Relaxed structures from a DFT study of the gas-phase reaction MoOF4 + Si(CH3)(OSiH3)3 → MoO(CH3)F3 + SiF(OSiH3)3; second reactant: a molecular model of a methyl, surface modeled: a low-k organosilicate

They can include metastable forms and fragments. Learned potentials proposed many of the starting structures.

The products' complex (1 C, 4 F, 12 H, 1 Mo, 4 O and 4 Si atoms, singlet), relaxed in ωB97X-D3(BJ):
26
pbc="F F F"
Mo 0.314 -1.991 1.734
F 0.375 -0.759 3.101
F -0.867 0.071 0.663
F 1.552 -0.927 0.776
F -0.272 -2.666 0.12
O 0.995 -3.31 2.429
C -1.708 -2.217 2.311
H -1.754 -2.211 3.41
H -2.296 -1.385 1.903
H -2.074 -3.174 1.913
Si -0.293 1.022 -0.516
O 0.848 1.951 0.105
Si 2.15 2.09 1.108
H 3.329 1.433 0.499
H 2.415 3.541 1.261
H 1.842 1.494 2.427
O -1.541 1.908 -1.005
Si -2.451 2.043 -2.374
H -3.174 0.772 -2.627
H -1.577 2.357 -3.531
H -3.42 3.141 -2.156
O 0.209 0.078 -1.712
Si 1.559 -0.66 -2.312
H 2.772 0.035 -1.818
H 1.578 -2.085 -1.917
H 1.489 -0.552 -3.79

The reactants' complex (1 C, 4 F, 12 H, 1 Mo, 4 O and 4 Si atoms, singlet), relaxed in ωB97X-D3(BJ):
26
pbc="F F F"
Mo 0.121 -2.905 0.702
F -0.438 -2.665 2.446
F 0.562 -2.418 -1.035
F 1.804 -2.346 1.214
F -1.654 -2.82 0.203
O 0.359 -4.521 0.651
C -1.97 -0.478 -1.584
H -1.622 -1.418 -2.03
H -2.277 0.202 -2.395
H -2.847 -0.689 -0.956
Si -0.651 0.348 -0.617
O -1.195 1.762 -0.015
Si -0.72 3.335 0.086
H 0.711 3.467 -0.283
H -0.921 3.791 1.483
H -1.551 4.15 -0.833
O 0.677 0.623 -1.498
Si 2.298 0.339 -1.52
H 2.613 -0.686 -2.542
H 2.977 1.613 -1.864
H 2.745 -0.118 -0.181
O -0.199 -0.523 0.753
Si 0.202 0.31 2.168
H 0.978 1.513 1.778
H 1.039 -0.567 3.003
H -1.04 0.702 2.866
